Relaxed point defects in DyTiSbO6 (P312)

Each is one defect in a periodic cell, named by the atoms that it adds and removes. Nearby atoms may have rearranged, and its site needn't be the most stable one. Unless it was free, the lattice is the bulk crystal's, which may come from another functional.

Al in place of one Ti atom (AlDy8O48Sb8Ti7, charge +2, atomic moments summing to 0.9 μB), loosely relaxed in HSE06:
72
Lattice="0 0 9.7056 5.1681 8.9514 0 -5.1681 8.9514 0" pbc="T T T"
O 1.627 6.089 1.337
O -0.94 7.305 1.348
O -3.285 8.973 1.334
O 1.907 8.954 1.339
O -0.951 10.591 1.347
O 1.663 11.784 1.338
O -3.514 6.109 1.355
O 4.216 7.321 1.354
O -0.697 13.411 1.353
O -0.761 1.557 1.489
O 1.618 3.029 1.478
O -0.862 4.353 1.491
Al 0.003 2.982 2.432
Sb 0.005 5.97 2.429
Ti -2.585 7.45 2.422
Ti 2.586 7.456 2.424
Sb -2.575 10.429 2.428
Sb 2.576 10.438 2.427
Ti -0.001 11.937 2.425
Sb 0 14.916 2.426
O 0.771 1.556 3.363
O -1.622 3.038 3.361
O 0.856 4.358 3.356
O -1.622 6.088 3.511
O 3.516 6.112 3.495
O -4.211 7.32 3.496
O 0.952 7.3 3.51
O -1.899 8.944 3.506
O 3.293 8.974 3.509
O 0.947 10.585 3.503
O -1.669 11.781 3.51
O 0.7 13.41 3.494
Dy -0.003 8.946 4.865
Dy -2.5 13.448 4.91
Dy 2.521 13.501 4.913
Dy -0.028 17.811 4.913
O -0.928 1.628 6.188
O 1.639 2.858 6.189
O -0.707 4.462 6.188
O -3.528 6.129 6.198
O 1.658 6.081 6.217
O -0.936 7.33 6.211
O 4.21 7.31 6.198
O -3.311 8.949 6.215
O 1.867 8.951 6.207
O -0.934 10.569 6.209
O 1.658 11.825 6.216
O -0.682 13.418 6.195
Ti 0 2.982 7.279
Sb -0.001 5.95 7.279
Ti -2.558 7.475 7.28
Ti 2.554 7.477 7.273
Sb -2.597 10.449 7.279
Sb 2.597 10.451 7.278
Ti -0.003 11.904 7.274
Sb -0.001 14.92 7.274
O -1.661 6.076 8.341
O 0.935 7.332 8.347
O -1.867 8.948 8.346
O 3.312 8.948 8.338
O 0.933 10.57 8.343
O -1.655 11.82 8.341
O 0.928 1.624 8.371
O -1.635 2.853 8.372
O 0.709 4.464 8.37
O 3.528 6.129 8.352
O -4.209 7.304 8.357
O 0.677 13.418 8.354
Dy 2.484 13.442 9.64
Dy -2.515 13.507 9.635
Dy 0.025 17.806 9.639
Dy 0.002 8.95 9.692

Al in place of one Ti atom (AlDy8O48Sb8Ti7, charge +1, atomic moments summing to 1.7 μB), loosely relaxed in HSE06:
72
Lattice="0 0 9.7056 5.1681 8.9514 0 -5.1681 8.9514 0" pbc="T T T"
Dy 2.579 13.433 0.001
O 1.65 6.124 1.31
O -0.959 7.361 1.333
O -3.306 8.984 1.34
O -0.984 10.602 1.342
O -0.764 4.447 1.366
O -3.518 6.115 1.356
O 4.222 7.331 1.353
O 1.903 8.981 1.378
O 1.659 11.78 1.368
O -0.711 13.419 1.35
O -0.795 1.569 1.48
O 1.584 3.052 1.496
Sb -0.013 5.963 2.337
Al -0.113 3.047 2.426
Ti -2.591 7.463 2.435
Ti 2.573 7.463 2.425
Sb -2.623 10.463 2.425
Ti -0.01 11.933 2.412
Sb -0.006 14.919 2.425
Sb 2.576 10.453 2.514
O 0.732 1.576 3.345
O 0.825 4.377 3.372
O -1.654 2.91 3.484
O -1.624 6.096 3.48
O 3.511 6.101 3.496
O -4.227 7.33 3.499
O 0.921 7.288 3.47
O 3.272 8.934 3.541
O -1.929 8.972 3.509
O 0.892 10.573 3.516
O -1.685 11.795 3.508
O 0.692 13.41 3.494
Dy 2.574 13.424 4.848
Dy -0.013 8.931 4.852
Dy -2.495 13.439 4.894
Dy -0.036 17.833 4.892
O -0.911 1.601 6.22
O -0.688 4.453 6.18
O -3.507 6.104 6.199
O 1.667 6.088 6.201
O -0.927 7.324 6.2
O -3.303 8.941 6.21
O 1.873 8.947 6.21
O -0.916 10.562 6.214
O -3.515 11.789 6.183
O 1.665 11.815 6.22
O -0.685 13.412 6.205
O -0.939 16.262 6.208
Ti 0.014 2.973 7.278
Sb 0.007 5.948 7.268
Ti -2.559 7.456 7.264
Ti 2.57 7.466 7.274
Sb -2.578 10.439 7.28
Sb 2.601 10.443 7.285
Ti 0.015 11.914 7.292
Sb 0.021 14.908 7.277
O 0.741 4.461 8.336
O -1.648 6.075 8.334
O 0.941 7.326 8.343
O -1.852 8.938 8.341
O -1.644 11.818 8.347
O -1.633 15.062 8.345
O -1.62 2.842 8.374
O -4.206 7.314 8.351
O 3.309 8.937 8.352
O -4.217 10.574 8.375
O 0.943 10.566 8.355
O 0.711 13.413 8.355
Dy 0.011 8.968 9.702
Dy -2.541 13.496 9.659
Dy 0.029 17.816 9.66

Al in place of one Ti atom (AlDy8O48Sb8Ti7, atomic moments summing to 0.8 μB), relaxed in HSE06:
72
Lattice="0 0 9.7056 5.1681 8.9514 0 -5.1681 8.9514 0" pbc="T T T"
Dy -2.565 4.484 0.025
Dy 2.567 4.468 0.015
Dy 0.016 8.948 0.01
O 1.654 6.13 1.34
O -3.291 8.946 1.308
O -0.93 10.586 1.332
O 1.616 2.936 1.37
O -0.731 4.466 1.365
O -3.513 6.107 1.36
O -0.932 7.345 1.368
O 4.233 7.341 1.355
O 1.926 9.002 1.375
O 1.682 11.796 1.375
O -0.706 13.417 1.355
O -0.762 1.583 1.498
Sb -2.628 10.48 2.339
Al 0 3.101 2.427
Sb 0.001 5.948 2.425
Ti -2.575 7.474 2.437
Ti 2.571 7.473 2.415
Ti -0.004 11.93 2.424
Sb -0.002 14.921 2.426
Sb 2.619 10.478 2.514
O 0.759 1.581 3.349
O -1.618 2.929 3.482
O 0.733 4.466 3.486
O -1.654 6.128 3.509
O 3.513 6.106 3.493
O -4.232 7.34 3.496
O 0.935 7.344 3.486
O 3.292 8.946 3.54
O -1.929 9.003 3.475
O 0.924 10.584 3.52
O -1.683 11.795 3.477
O 0.706 13.416 3.495
Dy -2.57 4.465 4.838
Dy 2.562 4.483 4.825
Dy -0.024 8.948 4.841
Dy -0.035 17.84 4.88
O -0.722 4.452 6.218
O -3.517 6.097 6.206
O 1.653 6.087 6.21
O -0.933 7.323 6.202
O 4.226 7.32 6.213
O -3.298 8.933 6.198
O 1.858 8.937 6.216
O -0.924 10.562 6.204
O 4.234 10.551 6.215
O -3.535 11.778 6.177
O 1.657 11.812 6.219
O -0.716 13.409 6.203
Ti -0.001 2.963 7.279
Sb 0 5.951 7.279
Ti -2.574 7.448 7.263
Ti 2.573 7.449 7.29
Sb -2.58 10.434 7.269
Sb 2.58 10.434 7.288
Ti -0.001 11.931 7.279
Sb 0 14.898 7.278
O 0.724 4.452 8.337
O -1.653 6.086 8.347
O -4.221 7.315 8.347
O -1.857 8.936 8.339
O -4.234 10.548 8.342
O -1.654 11.81 8.34
O -1.63 2.822 8.385
O 3.517 6.094 8.35
O 0.936 7.321 8.355
O 3.3 8.932 8.357
O 0.924 10.56 8.353
O 0.717 13.409 8.351
Dy 0.033 17.833 9.671

Al in place of one Ti atom (AlDy8O48Sb8Ti7, charge -1), loosely relaxed in HSE06:
72
Lattice="0 0 9.7056 5.1681 8.9514 0 -5.1681 8.9514 0" pbc="T T T"
Dy -0.014 0.036 0.039
Dy 2.555 4.447 0.036
Dy -2.544 4.467 0.039
Dy -0.002 8.948 0.023
O 1.654 6.103 1.344
O -3.289 8.94 1.341
O 1.64 11.807 1.343
O -0.885 1.625 1.368
O 1.619 2.894 1.37
O -0.728 4.426 1.369
O -3.51 6.094 1.359
O -0.928 7.314 1.365
O 4.23 7.339 1.357
O 1.881 8.963 1.361
O -0.953 10.573 1.363
O -0.718 13.418 1.355
Al -0.002 2.978 2.425
Sb 0 5.898 2.425
Ti -2.569 7.468 2.425
Ti 2.566 7.467 2.425
Sb -2.644 10.473 2.424
Sb 2.644 10.474 2.421
Ti -0.001 11.916 2.423
Sb -0.003 14.919 2.425
O 0.886 1.623 3.48
O -1.617 2.89 3.48
O 0.732 4.426 3.479
O -1.655 6.101 3.505
O 3.507 6.091 3.492
O -4.228 7.336 3.494
O 0.929 7.313 3.488
O 3.29 8.94 3.506
O -1.88 8.963 3.487
O 0.954 10.571 3.484
O -1.637 11.802 3.506
O 0.717 13.418 3.49
Dy 0.009 0.036 4.811
Dy -2.56 4.443 4.811
Dy 2.543 4.464 4.811
Dy 0 8.952 4.827
O -0.931 1.62 6.21
O 1.648 2.856 6.21
O -0.712 4.471 6.208
O -3.507 6.089 6.21
O 1.655 6.095 6.207
O -0.934 7.343 6.207
O 4.234 7.341 6.209
O -3.296 8.944 6.206
O 1.864 8.942 6.205
O -0.924 10.566 6.208
O 1.646 11.809 6.207
O -0.719 13.418 6.207
Ti -0.002 2.982 7.278
Sb 0 5.972 7.278
Ti -2.595 7.453 7.277
Ti 2.593 7.452 7.277
Sb -2.579 10.438 7.278
Sb 2.579 10.438 7.277
Ti -0.001 11.946 7.279
Sb 0.001 14.917 7.277
O 0.932 1.618 8.345
O -1.645 2.854 8.346
O 0.714 4.469 8.344
O -1.653 6.095 8.348
O 3.509 6.087 8.344
O -4.23 7.338 8.348
O 0.938 7.339 8.349
O -1.862 8.942 8.348
O 3.298 8.943 8.347
O 0.924 10.562 8.348
O -1.643 11.808 8.349
O 0.723 13.418 8.346
